Relaxed crystal structures

K2TiCl6 (Fm-3m), relaxed in r2SCAN:
{"group": "Fm-3m", "cell": {"a": 9.818}, "sites": [["K", "8c", 0.25, 0.25, 0.25], ["Ti", "4a", 0, 0, 0], ["Cl", "24e", 0.239, 0, 0]]}

Cu2PdCl6 (P-31m), relaxed in r2SCAN:
{"group": "P-31m", "cell": {"a": 6.003, "c": 5.563}, "sites": [["Cu", "2d", "1/3", "2/3", 0.5], ["Pd", "1a", 0, 0, 0], ["Cl", "6k", 0.3336, 0, 0.2529]]}

Cu2ZrCl6 (C2/m), relaxed in r2SCAN:
{"group": "C2/m", "cell": {"a": 6.479, "b": 11.542, "c": 6.082, "beta": 93.9}, "sites": [["Zr", "2a", 0, 0, 0], ["Cu", "4i", 0.2077, 0, 0.5818], ["Cl", "4i", 0.3286, 0, 0.247], ["Cl", "8j", 0.8558, 0.1578, 0.2267]]}

Li2ZrCl6 (C2/m), no spin, relaxed in r2SCAN:
{"group": "C2/m", "cell": {"a": 6.729, "b": 11.524, "c": 6.417, "beta": 100.16}, "sites": [["Zr", "2a", 0, 0, 0], ["Li", "4i", 0.3122, 0, 0.643], ["Cl", "4i", 0.3217, 0, 0.2724], ["Cl", "8j", 0.8569, 0.1478, 0.2068]]}

Ag2PdCl6 (C2/m), relaxed in r2SCAN:
{"group": "C2/m", "cell": {"a": 6.77, "b": 10.892, "c": 6.426, "beta": 113.9}, "sites": [["Pd", "2a", 0, 0, 0], ["Ag", "4h", 0, 0.1787, 0.5], ["Cl", "4i", 0.2246, 0, 0.804], ["Cl", "8j", 0.2199, 0.1562, 0.2498]]}

Ag2PdCl6 (P312), relaxed in r2SCAN:
{"group": "P312", "cell": {"a": 6.437, "c": 5.789}, "sites": [["Pd", "1a", 0, 0, 0], ["Ag", "1c", "1/3", "2/3", 0], ["Ag", "1f", "2/3", "1/3", 0.5], ["Cl", "6l", 0.3038, 0.007, 0.2367]]}

Ag2PdCl6 (P-31m), relaxed in r2SCAN:
{"group": "P-31m", "cell": {"a": 6.679, "c": 6.113}, "sites": [["Pd", "1a", 0, 0, 0], ["Ag", "2c", "1/3", "2/3", 0], ["Cl", "6k", 0.2865, 0, 0.2199]]}
